Relaxed structures: P-62m Pd2Si(10-10) on P63/mmc Sr(10-10)

4 cells of Pd2Si(10-10) on 3 of Sr(10-10), with [0001] along [0001]; the film is strained by +1.7% and −0.8% in the plane and −0.4% along its normal. The learned potential PET-MAD placed the film on the substrate, for up to three pairs of terminations. DFT then relaxed up to 6 Å on each side of the interface, with the rest of the substrate held and the rest of the film rigid, and the same atoms of each slab alone.

The interface (72 Pd, 36 Si and 24 Sr atoms), relaxed in r2SCAN+rVV10:
132
Lattice="0 7.1022 0 -12.8263 0 0 0 0 43.2" pbc="T T F"
Sr -10.686 5.324 7.104
Sr -6.411 5.324 7.104
Sr -2.135 5.324 7.104
Sr -12.825 1.772 8.297
Sr -8.55 1.772 8.297
Sr -4.274 1.772 8.297
Sr -12.824 5.329 10.742
Sr -8.549 5.329 10.742
Sr -4.273 5.329 10.742
Sr -10.689 1.776 11.986
Sr -6.413 1.776 11.986
Sr -2.138 1.776 11.986
Sr -10.689 5.327 14.454
Sr -6.413 5.327 14.454
Sr -2.138 5.327 14.454
Sr -12.821 1.774 15.477
Sr -8.442 1.777 15.548
Sr -4.357 1.778 15.571
Sr -4.415 5.343 18.329
Sr -8.495 5.343 18.432
Sr -0.015 5.346 18.749
Sr -10.55 1.794 18.899
Sr -2.188 1.795 18.941
Sr -6.254 1.794 19.725
Pd -10.282 3.921 20.826
Pd -3.511 3.879 20.796
Pd -10.28 6.769 20.825
Pd -3.512 6.809 20.794
Si -1.204 0.016 21.299
Si -1.202 3.572 21.298
Si -7.977 3.963 21.296
Pd -5.948 5.344 21.272
Si -7.976 6.725 21.296
Pd -12.274 1.793 21.42
Pd -12.428 5.347 21.68
Pd -4.983 1.79 22.28
Pd -8.922 1.793 22.521
Pd -2.3 1.795 22.584
Pd -2.286 5.345 22.797
Si -4.475 3.995 22.992
Pd -9.195 5.345 22.99
Si -4.476 6.686 22.991
Si -10.848 0.253 23.094
Si -10.847 3.33 23.095
Pd -6.858 3.619 23.415
Pd -6.858 7.069 23.415
Pd -0.319 0.097 23.59
Pd -0.318 3.491 23.589
Pd -2.983 0.015 24.89
Si -7.57 1.794 24.883
Pd -2.982 3.574 24.891
Pd -9.332 0.135 24.953
Si -1.331 1.794 24.988
Pd -9.332 3.453 24.953
Si -7.736 5.345 25.002
Pd -5.188 5.345 25.025
Si -1.216 5.345 24.986
Pd -11.555 1.794 25.141
Pd -11.489 5.345 25.067
Pd -5.125 1.794 25.178
Pd -6.856 0.018 26.429
Pd -0.443 0.018 26.429
Pd -6.856 3.569 26.429
Pd -0.443 3.569 26.429
Si -10.908 0.019 26.819
Si -4.494 0.019 26.819
Si -10.908 3.57 26.819
Si -4.494 3.57 26.819
Pd -8.973 1.795 27.154
Pd -2.56 1.795 27.154
Pd -8.973 5.346 27.154
Pd -2.56 5.346 27.154
Pd -12.181 1.795 28.34
Pd -5.768 1.795 28.34
Pd -12.181 5.346 28.34
Pd -5.768 5.346 28.34
Si -7.701 0.018 28.676
Si -1.288 0.018 28.676
Si -7.701 3.569 28.676
Si -1.288 3.569 28.676
Pd -10.064 0.019 29.062
Pd -3.651 0.019 29.062
Pd -10.064 3.57 29.062
Pd -3.651 3.57 29.062
Pd -12.597 0.013 30.535
Pd -6.184 0.013 30.535
Si -10.907 1.793 30.535
Pd -8.374 1.783 30.534
Si -4.494 1.793 30.535
Pd -1.961 1.783 30.534
Pd -12.597 3.564 30.535
Pd -6.184 3.564 30.535
Si -10.907 5.344 30.535
Pd -8.374 5.334 30.534
Si -4.494 5.344 30.535
Pd -1.961 5.334 30.534
Pd -10.072 0.014 32.014
Pd -3.659 0.014 32.014
Pd -10.072 3.565 32.014
Pd -3.659 3.565 32.014
Si -7.689 0.021 32.376
Si -1.276 0.021 32.376
Si -7.689 3.572 32.376
Si -1.276 3.572 32.376
Pd -12.226 1.79 32.682
Pd -5.813 1.79 32.682
Pd -12.226 5.341 32.682
Pd -5.813 5.341 32.682
Pd -8.882 1.79 33.853
Pd -2.469 1.79 33.853
Pd -8.882 5.341 33.853
Pd -2.469 5.341 33.853
Si -10.795 0.02 34.281
Si -4.382 0.02 34.281
Si -10.795 3.571 34.281
Si -4.382 3.571 34.281
Pd -6.791 0.016 34.622
Pd -0.378 0.016 34.622
Pd -6.791 3.567 34.622
Pd -0.378 3.567 34.622
Pd -11.433 1.794 35.757
Pd -5.02 1.794 35.757
Pd -11.433 5.345 35.757
Pd -5.02 5.345 35.757
Si -7.574 1.791 36.027
Si -1.161 1.791 36.027
Si -7.574 5.342 36.027
Si -1.161 5.342 36.027
Pd -9.186 0.017 36.103
Pd -2.773 0.017 36.103
Pd -9.186 3.568 36.103
Pd -2.773 3.568 36.103

The strained slab of P-62m Pd2Si(10-10) alone (72 Pd and 36 Si atoms), relaxed in r2SCAN+rVV10:
108
Lattice="0 7.1022 0 -12.8263 0 0 0 0 28.8" pbc="T T F"
Pd -3.82 0.303 6.821
Pd -3.822 3.287 6.822
Pd -10.233 3.853 6.822
Pd -10.235 6.841 6.823
Si -1.451 0.18 7.214
Si -1.455 3.417 7.215
Si -7.865 3.729 7.215
Si -7.867 6.966 7.216
Pd -6.375 1.794 7.27
Pd -12.789 5.347 7.268
Pd -12.296 1.797 7.432
Pd -5.877 5.349 7.435
Pd -9.022 1.798 8.556
Pd -2.61 5.349 8.555
Pd -2.613 1.796 8.795
Pd -9.027 5.347 8.795
Si -10.917 0.118 8.969
Si -10.918 3.485 8.969
Si -4.503 3.671 8.968
Si -4.504 7.04 8.969
Pd -6.845 0.018 9.392
Pd -0.431 0.022 9.391
Pd -6.844 3.574 9.391
Pd -0.432 3.571 9.391
Pd -9.393 0.078 10.846
Si -7.675 1.796 10.819
Pd -5.145 1.795 10.826
Pd -9.393 3.514 10.846
Pd -2.98 3.629 10.845
Pd -11.558 5.346 10.829
Si -1.262 5.347 10.819
Pd -2.98 7.066 10.846
Pd -11.607 1.796 10.883
Si -1.312 1.796 10.87
Si -7.725 5.347 10.871
Pd -5.194 5.346 10.887
Pd -6.865 0.02 12.308
Pd -0.452 0.02 12.308
Pd -6.865 3.571 12.308
Pd -0.452 3.571 12.308
Si -10.917 0.021 12.698
Si -4.504 0.021 12.698
Si -10.917 3.572 12.698
Si -4.504 3.572 12.698
Pd -8.982 1.797 13.033
Pd -2.569 1.797 13.033
Pd -8.982 5.348 13.033
Pd -2.569 5.348 13.033
Pd -12.191 1.797 14.219
Pd -5.777 1.797 14.219
Pd -12.191 5.348 14.219
Pd -5.777 5.348 14.219
Si -7.71 0.019 14.555
Si -1.297 0.019 14.555
Si -7.71 3.57 14.555
Si -1.297 3.57 14.555
Pd -10.073 0.02 14.942
Pd -3.66 0.02 14.942
Pd -10.073 3.571 14.942
Pd -3.66 3.571 14.942
Pd -12.606 0.014 16.414
Pd -6.193 0.014 16.414
Si -10.916 1.794 16.414
Pd -8.383 1.785 16.413
Si -4.503 1.794 16.414
Pd -1.97 1.785 16.413
Pd -12.606 3.566 16.414
Pd -6.193 3.566 16.414
Si -10.916 5.345 16.414
Pd -8.383 5.336 16.413
Si -4.503 5.345 16.414
Pd -1.97 5.336 16.413
Pd -10.082 0.016 17.894
Pd -3.668 0.016 17.894
Pd -10.082 3.567 17.894
Pd -3.668 3.567 17.894
Si -7.699 0.022 18.255
Si -1.286 0.022 18.255
Si -7.699 3.574 18.255
Si -1.286 3.574 18.255
Pd -12.235 1.792 18.561
Pd -5.822 1.792 18.561
Pd -12.235 5.343 18.561
Pd -5.822 5.343 18.561
Pd -8.892 1.792 19.732
Pd -2.478 1.792 19.732
Pd -8.892 5.343 19.732
Pd -2.478 5.343 19.732
Si -10.804 0.021 20.16
Si -4.391 0.021 20.16
Si -10.804 3.572 20.16
Si -4.391 3.572 20.16
Pd -6.8 0.017 20.501
Pd -0.387 0.017 20.501
Pd -6.8 3.568 20.501
Pd -0.387 3.568 20.501
Pd -11.442 1.796 21.636
Pd -5.029 1.796 21.636
Pd -11.442 5.347 21.636
Pd -5.029 5.347 21.636
Si -7.583 1.793 21.906
Si -1.17 1.793 21.906
Si -7.583 5.344 21.906
Si -1.17 5.344 21.906
Pd -9.195 0.019 21.982
Pd -2.782 0.019 21.982
Pd -9.195 3.57 21.982
Pd -2.782 3.57 21.982

The interface (72 Pd, 36 Si and 24 Sr atoms), relaxed in r2SCAN+rVV10:
132
Lattice="0 7.1022 0 -12.8263 0 0 0 0 43.2" pbc="T T F"
Sr -10.686 5.324 7.115
Sr -6.411 5.324 7.115
Sr -2.135 5.324 7.115
Sr -12.825 1.772 8.309
Sr -8.55 1.772 8.309
Sr -4.274 1.772 8.309
Sr -12.824 5.329 10.754
Sr -8.549 5.329 10.754
Sr -4.273 5.329 10.754
Sr -10.689 1.776 11.997
Sr -6.413 1.776 11.997
Sr -2.138 1.776 11.997
Sr -10.689 5.327 14.466
Sr -6.413 5.327 14.466
Sr -2.138 5.327 14.466
Sr -8.577 1.837 15.324
Sr -0.025 1.687 15.502
Sr -4.179 1.753 15.472
Sr -12.805 4.867 18.267
Sr -6.54 1.144 18.544
Sr -3.968 4.831 18.606
Sr -10.377 1.179 18.849
Sr -8.438 4.735 19.076
Sr -2.053 1.238 19.258
Pd -11.298 4.76 20.81
Pd -4.91 1.203 20.878
Pd -11.871 1.217 21.106
Si -0.363 3.248 21.142
Pd -5.344 4.747 21.058
Si -6.781 2.837 21.201
Si -0.37 6.294 21.152
Si -6.784 6.649 21.208
Pd -9.16 2.78 21.408
Pd -2.752 3.228 21.424
Pd -2.754 6.291 21.416
Pd -9.159 6.729 21.404
Si -3.365 1.205 22.811
Si -9.792 4.755 22.811
Si -10.054 1.204 23.007
Pd -7.453 1.205 23.066
Pd -5.186 2.869 23.089
Pd -11.601 3.109 23.061
Pd -7.394 4.753 23.098
Si -3.641 4.758 23.052
Pd -1.042 4.758 23.109
Pd -11.601 6.407 23.056
Pd -5.19 6.64 23.086
Pd -0.972 1.203 23.163
Pd -9.104 2.984 24.429
Pd -2.695 2.968 24.439
Pd -9.104 6.527 24.426
Pd -2.696 6.544 24.438
Si -6.747 2.936 24.873
Si -0.325 3.019 24.869
Si -0.324 6.494 24.867
Si -6.747 6.571 24.872
Pd -11.192 1.204 25.196
Pd -4.771 4.755 25.222
Pd -4.681 1.204 25.299
Pd -11.084 4.756 25.293
Pd -8.005 1.205 26.363
Pd -1.592 1.205 26.363
Pd -8.005 4.756 26.363
Pd -1.592 4.756 26.363
Si -9.938 2.979 26.699
Si -3.524 2.979 26.699
Si -9.938 6.53 26.699
Si -3.524 6.53 26.699
Pd -12.3 2.98 27.086
Pd -5.887 2.98 27.086
Pd -12.3 6.531 27.086
Pd -5.887 6.531 27.086
Pd -10.611 1.193 28.557
Si -6.73 1.202 28.558
Pd -4.197 1.193 28.557
Si -0.317 1.202 28.558
Pd -8.421 2.974 28.558
Pd -2.008 2.974 28.558
Pd -10.611 4.744 28.557
Pd -4.197 4.744 28.557
Si -6.73 4.754 28.558
Si -0.317 4.754 28.558
Pd -8.421 6.525 28.558
Pd -2.008 6.525 28.558
Pd -12.299 2.979 30.029
Pd -5.886 2.979 30.029
Pd -12.299 6.53 30.029
Pd -5.886 6.53 30.029
Si -9.938 2.98 30.419
Si -3.525 2.98 30.419
Si -9.938 6.531 30.419
Si -3.525 6.531 30.419
Pd -8.003 1.205 30.754
Pd -1.59 1.205 30.754
Pd -8.003 4.756 30.754
Pd -1.59 4.756 30.754
Pd -11.165 1.202 31.871
Pd -4.751 1.202 31.871
Pd -11.165 4.754 31.871
Pd -4.751 4.754 31.871
Si -6.764 2.985 32.233
Si -0.351 2.985 32.233
Si -6.764 6.536 32.233
Si -0.351 6.536 32.233
Pd -9.099 2.98 32.658
Pd -2.686 2.98 32.658
Pd -9.099 6.531 32.658
Pd -2.686 6.531 32.658
Pd -11.625 2.979 33.999
Pd -5.212 2.979 33.999
Pd -11.625 6.53 33.999
Pd -5.212 6.53 33.999
Si -9.964 1.204 34.18
Pd -7.473 1.205 34.157
Si -3.55 1.204 34.18
Pd -1.06 1.205 34.157
Si -9.964 4.755 34.18
Pd -7.473 4.756 34.157
Si -3.55 4.755 34.18
Pd -1.06 4.756 34.157
Pd -9.191 2.981 35.626
Pd -2.778 2.981 35.626
Pd -9.191 6.532 35.626
Pd -2.778 6.532 35.626
Si -6.805 2.98 35.859
Si -0.392 2.98 35.859
Si -6.805 6.531 35.859
Si -0.392 6.531 35.859
Pd -11.64 1.204 36.101
Pd -5.227 1.204 36.101
Pd -11.64 4.755 36.101
Pd -5.227 4.755 36.101

The strained slab of P-62m Pd2Si(10-10) alone (72 Pd and 36 Si atoms), relaxed in r2SCAN+rVV10:
108
Lattice="0 7.1022 0 -12.8263 0 0 0 0 28.8" pbc="T T F"
Pd -11.642 1.204 6.86
Pd -5.228 1.204 6.859
Pd -11.642 4.755 6.859
Pd -5.23 4.755 6.86
Si -6.818 2.978 7.11
Si -0.405 2.98 7.11
Si -6.818 6.532 7.11
Si -0.405 6.53 7.11
Pd -9.187 2.977 7.309
Pd -2.774 2.981 7.31
Pd -9.187 6.532 7.31
Pd -2.774 6.529 7.31
Si -9.964 1.204 8.746
Si -3.551 1.204 8.743
Si -9.964 4.755 8.742
Si -3.551 4.755 8.745
Pd -7.465 1.204 8.794
Pd -1.052 1.203 8.788
Pd -7.466 4.754 8.787
Pd -1.052 4.755 8.793
Pd -11.631 2.979 8.962
Pd -5.218 2.979 8.963
Pd -11.631 6.53 8.963
Pd -5.218 6.53 8.963
Pd -9.086 2.981 10.273
Pd -2.673 2.978 10.273
Pd -9.086 6.529 10.273
Pd -2.673 6.531 10.273
Si -6.758 2.979 10.73
Si -0.345 2.979 10.73
Si -6.758 6.53 10.73
Si -0.345 6.53 10.73
Pd -11.118 1.203 11.09
Pd -4.707 1.203 11.09
Pd -11.121 4.754 11.089
Pd -4.705 4.754 11.091
Pd -7.997 1.204 12.206
Pd -1.584 1.204 12.206
Pd -7.997 4.755 12.206
Pd -1.584 4.755 12.206
Si -9.93 2.978 12.542
Si -3.517 2.978 12.542
Si -9.93 6.529 12.542
Si -3.517 6.529 12.542
Pd -12.293 2.979 12.928
Pd -5.879 2.979 12.928
Pd -12.293 6.53 12.928
Pd -5.879 6.53 12.928
Pd -10.603 1.192 14.4
Si -6.722 1.201 14.401
Pd -4.19 1.192 14.4
Si -0.309 1.201 14.401
Pd -8.413 2.973 14.401
Pd -2 2.973 14.401
Pd -10.603 4.743 14.4
Pd -4.19 4.743 14.4
Si -6.722 4.753 14.401
Si -0.309 4.753 14.401
Pd -8.413 6.524 14.401
Pd -2 6.524 14.401
Pd -12.291 2.978 15.871
Pd -5.878 2.978 15.871
Pd -12.291 6.529 15.871
Pd -5.878 6.529 15.871
Si -9.93 2.979 16.261
Si -3.517 2.979 16.261
Si -9.93 6.53 16.261
Si -3.517 6.53 16.261
Pd -7.995 1.204 16.596
Pd -1.582 1.204 16.596
Pd -7.995 4.755 16.596
Pd -1.582 4.755 16.596
Pd -11.157 1.201 17.714
Pd -4.744 1.201 17.714
Pd -11.157 4.753 17.714
Pd -4.744 4.753 17.714
Si -6.756 2.984 18.075
Si -0.343 2.984 18.075
Si -6.756 6.535 18.075
Si -0.343 6.535 18.075
Pd -9.091 2.979 18.5
Pd -2.678 2.979 18.5
Pd -9.091 6.53 18.5
Pd -2.678 6.53 18.5
Pd -11.617 2.978 19.842
Pd -5.204 2.978 19.842
Pd -11.617 6.529 19.842
Pd -5.204 6.529 19.842
Si -9.956 1.203 20.023
Pd -7.465 1.204 20
Si -3.543 1.203 20.023
Pd -1.052 1.204 20
Si -9.956 4.755 20.023
Pd -7.465 4.755 20
Si -3.543 4.755 20.023
Pd -1.052 4.755 20
Pd -9.183 2.98 21.468
Pd -2.77 2.98 21.468
Pd -9.183 6.531 21.468
Pd -2.77 6.531 21.468
Si -6.797 2.979 21.702
Si -0.384 2.979 21.702
Si -6.797 6.53 21.702
Si -0.384 6.53 21.702
Pd -11.632 1.203 21.944
Pd -5.219 1.203 21.944
Pd -11.632 4.754 21.944
Pd -5.219 4.754 21.944

The interface (72 Pd, 36 Si and 24 Sr atoms), relaxed in r2SCAN+rVV10:
132
Lattice="0 7.1022 0 -12.8263 0 0 0 0 43.2" pbc="T T F"
Sr -10.686 5.324 7.029
Sr -6.411 5.324 7.029
Sr -2.135 5.324 7.029
Sr -12.825 1.772 8.222
Sr -8.55 1.772 8.222
Sr -4.274 1.772 8.222
Sr -12.824 5.329 10.667
Sr -8.549 5.329 10.667
Sr -4.273 5.329 10.667
Sr -10.689 1.776 11.911
Sr -6.413 1.776 11.911
Sr -2.138 1.776 11.911
Sr -10.689 5.327 14.379
Sr -6.413 5.327 14.379
Sr -2.138 5.327 14.379
Sr -8.525 1.728 15.24
Sr -4.246 1.842 15.368
Sr -0.056 1.8 15.357
Sr -4.233 5.856 18.272
Sr -0.097 5.787 18.422
Sr -10.53 2.415 18.482
Sr -6.562 2.318 18.692
Sr -8.596 5.965 18.82
Sr -2.159 2.379 18.995
Pd -12.166 2.414 20.906
Pd -5.741 5.928 20.902
Si -10.303 0.71 21.044
Si -4.126 0.701 20.955
Si -10.508 4.298 20.966
Si -3.884 4.305 21.033
Pd -12.037 6.177 21.061
Pd -5.625 2.655 21.19
Pd -1.505 0.629 21.304
Pd -7.965 4.196 21.254
Pd -1.439 4.35 21.338
Pd -7.854 0.761 21.362
Pd -3.216 2.448 22.48
Pd -9.738 2.543 22.467
Pd -9.644 6.004 22.514
Pd -3.295 6.106 22.483
Si -0.843 2.452 22.825
Si -7.252 5.961 22.82
Si -7.327 2.537 22.923
Si -0.86 6.079 22.914
Pd -5.441 0.688 23.183
Pd -11.858 4.267 23.172
Pd -11.695 0.756 23.307
Pd -5.22 4.339 23.372
Pd -2.216 0.713 24.419
Pd -8.696 0.761 24.401
Pd -8.642 4.245 24.417
Pd -2.26 4.292 24.39
Si -10.573 2.541 24.745
Si -4.134 2.468 24.729
Si -10.558 6.032 24.743
Si -4.161 6.126 24.753
Pd -6.501 2.491 25.124
Pd -0.116 2.521 25.112
Pd -0.091 6.043 25.134
Pd -6.547 6.074 25.113
Pd -11.242 0.723 26.591
Si -7.362 0.733 26.592
Pd -4.829 0.723 26.591
Si -0.949 0.733 26.592
Pd -9.053 2.504 26.592
Pd -2.639 2.504 26.592
Pd -11.242 4.274 26.591
Si -7.362 4.284 26.592
Pd -4.829 4.274 26.591
Si -0.949 4.284 26.592
Pd -9.053 6.055 26.592
Pd -2.639 6.055 26.592
Pd -6.518 2.51 28.062
Pd -0.105 2.51 28.062
Pd -6.518 6.061 28.062
Pd -0.105 6.061 28.062
Si -10.569 2.51 28.452
Si -4.156 2.51 28.452
Si -10.569 6.061 28.452
Si -4.156 6.061 28.452
Pd -8.635 0.736 28.787
Pd -2.222 0.736 28.787
Pd -8.635 4.287 28.787
Pd -2.222 4.287 28.787
Pd -11.843 0.736 29.973
Pd -5.43 0.736 29.973
Pd -11.843 4.287 29.973
Pd -5.43 4.287 29.973
Si -7.363 2.509 30.309
Si -0.95 2.509 30.309
Si -7.363 6.06 30.309
Si -0.95 6.06 30.309
Pd -9.726 2.51 30.696
Pd -3.312 2.51 30.696
Pd -9.726 6.061 30.696
Pd -3.312 6.061 30.696
Si -10.572 0.736 32.136
Pd -8.004 0.734 32.097
Si -4.159 0.736 32.136
Pd -1.591 0.734 32.097
Si -10.572 4.287 32.136
Pd -8.004 4.285 32.097
Si -4.159 4.287 32.136
Pd -1.591 4.285 32.097
Pd -12.259 2.511 32.192
Pd -5.846 2.511 32.192
Pd -12.259 6.062 32.192
Pd -5.846 6.062 32.192
Pd -9.672 2.51 33.55
Pd -3.259 2.51 33.55
Pd -9.672 6.061 33.55
Pd -3.259 6.061 33.55
Si -7.344 2.525 34.065
Si -0.93 2.525 34.065
Si -7.344 6.076 34.065
Si -0.93 6.076 34.065
Pd -11.741 0.736 34.38
Pd -5.328 0.736 34.38
Pd -11.741 4.287 34.38
Pd -5.328 4.287 34.38
Pd -8.791 0.732 35.517
Pd -2.377 0.732 35.517
Pd -8.791 4.283 35.517
Pd -2.377 4.283 35.517
Si -10.575 2.513 35.781
Si -4.162 2.513 35.781
Si -10.575 6.064 35.781
Si -4.162 6.064 35.781
Pd -6.535 2.508 36.198
Pd -0.122 2.508 36.198
Pd -6.535 6.059 36.198
Pd -0.122 6.059 36.198

The strained slab of P-62m Pd2Si(10-10) alone (72 Pd and 36 Si atoms), relaxed in r2SCAN+rVV10:
108
Lattice="0 7.1022 0 -12.8263 0 0 0 0 28.8" pbc="T T F"
Pd -12.024 2.453 6.777
Pd -5.611 2.558 6.777
Pd -5.611 6.004 6.777
Pd -12.024 6.109 6.777
Si -10.349 0.73 6.904
Si -4.035 0.73 6.868
Si -10.448 4.281 6.868
Si -3.936 4.281 6.904
Pd -1.471 0.73 7.105
Pd -7.884 4.281 7.105
Pd -7.851 0.73 7.216
Pd -1.438 4.281 7.215
Pd -9.638 2.539 8.271
Pd -3.224 2.472 8.271
Pd -9.638 6.023 8.271
Pd -3.224 6.09 8.271
Si -0.797 2.455 8.615
Si -7.21 2.556 8.615
Si -7.21 6.006 8.615
Si -0.797 6.106 8.615
Pd -5.329 0.73 9.011
Pd -11.743 4.281 9.011
Pd -11.645 0.73 9.083
Pd -5.231 4.281 9.084
Pd -8.691 0.729 10.219
Pd -2.207 0.729 10.214
Pd -8.62 4.281 10.214
Pd -2.277 4.281 10.219
Si -10.531 2.533 10.532
Si -4.117 2.477 10.532
Si -10.531 6.028 10.532
Si -4.117 6.084 10.532
Pd -6.502 2.495 10.887
Pd -0.089 2.515 10.887
Pd -0.089 6.046 10.887
Pd -6.502 6.066 10.887
Pd -11.216 0.723 12.376
Si -7.335 0.733 12.377
Pd -4.803 0.723 12.376
Si -0.922 0.733 12.377
Pd -9.026 2.504 12.377
Pd -2.613 2.504 12.377
Pd -11.216 4.274 12.376
Si -7.335 4.284 12.377
Pd -4.803 4.274 12.376
Si -0.922 4.284 12.377
Pd -9.026 6.055 12.377
Pd -2.613 6.055 12.377
Pd -6.491 2.509 13.848
Pd -0.078 2.509 13.848
Pd -6.491 6.06 13.848
Pd -0.078 6.06 13.848
Si -10.543 2.51 14.237
Si -4.13 2.51 14.237
Si -10.543 6.061 14.237
Si -4.13 6.061 14.237
Pd -8.608 0.735 14.572
Pd -2.195 0.735 14.572
Pd -8.608 4.287 14.572
Pd -2.195 4.287 14.572
Pd -11.817 0.736 15.758
Pd -5.404 0.736 15.758
Pd -11.817 4.287 15.758
Pd -5.404 4.287 15.758
Si -7.336 2.509 16.094
Si -0.923 2.509 16.094
Si -7.336 6.06 16.094
Si -0.923 6.06 16.094
Pd -9.699 2.51 16.481
Pd -3.286 2.51 16.481
Pd -9.699 6.061 16.481
Pd -3.286 6.061 16.481
Si -10.546 0.735 17.921
Pd -7.978 0.734 17.882
Si -4.133 0.735 17.921
Pd -1.564 0.734 17.882
Si -10.546 4.287 17.921
Pd -7.978 4.285 17.882
Si -4.133 4.287 17.921
Pd -1.564 4.285 17.882
Pd -12.233 2.511 17.977
Pd -5.819 2.511 17.977
Pd -12.233 6.062 17.977
Pd -5.819 6.062 17.977
Pd -9.645 2.51 19.335
Pd -3.232 2.51 19.335
Pd -9.645 6.061 19.335
Pd -3.232 6.061 19.335
Si -7.317 2.525 19.85
Si -0.904 2.525 19.85
Si -7.317 6.076 19.85
Si -0.904 6.076 19.85
Pd -11.715 0.735 20.165
Pd -5.302 0.735 20.165
Pd -11.715 4.286 20.165
Pd -5.302 4.286 20.165
Pd -8.764 0.731 21.303
Pd -2.351 0.731 21.303
Pd -8.764 4.282 21.303
Pd -2.351 4.282 21.303
Si -10.548 2.513 21.566
Si -4.135 2.513 21.566
Si -10.548 6.064 21.566
Si -4.135 6.064 21.566
Pd -6.508 2.508 21.983
Pd -0.095 2.508 21.983
Pd -6.508 6.059 21.983
Pd -0.095 6.059 21.983
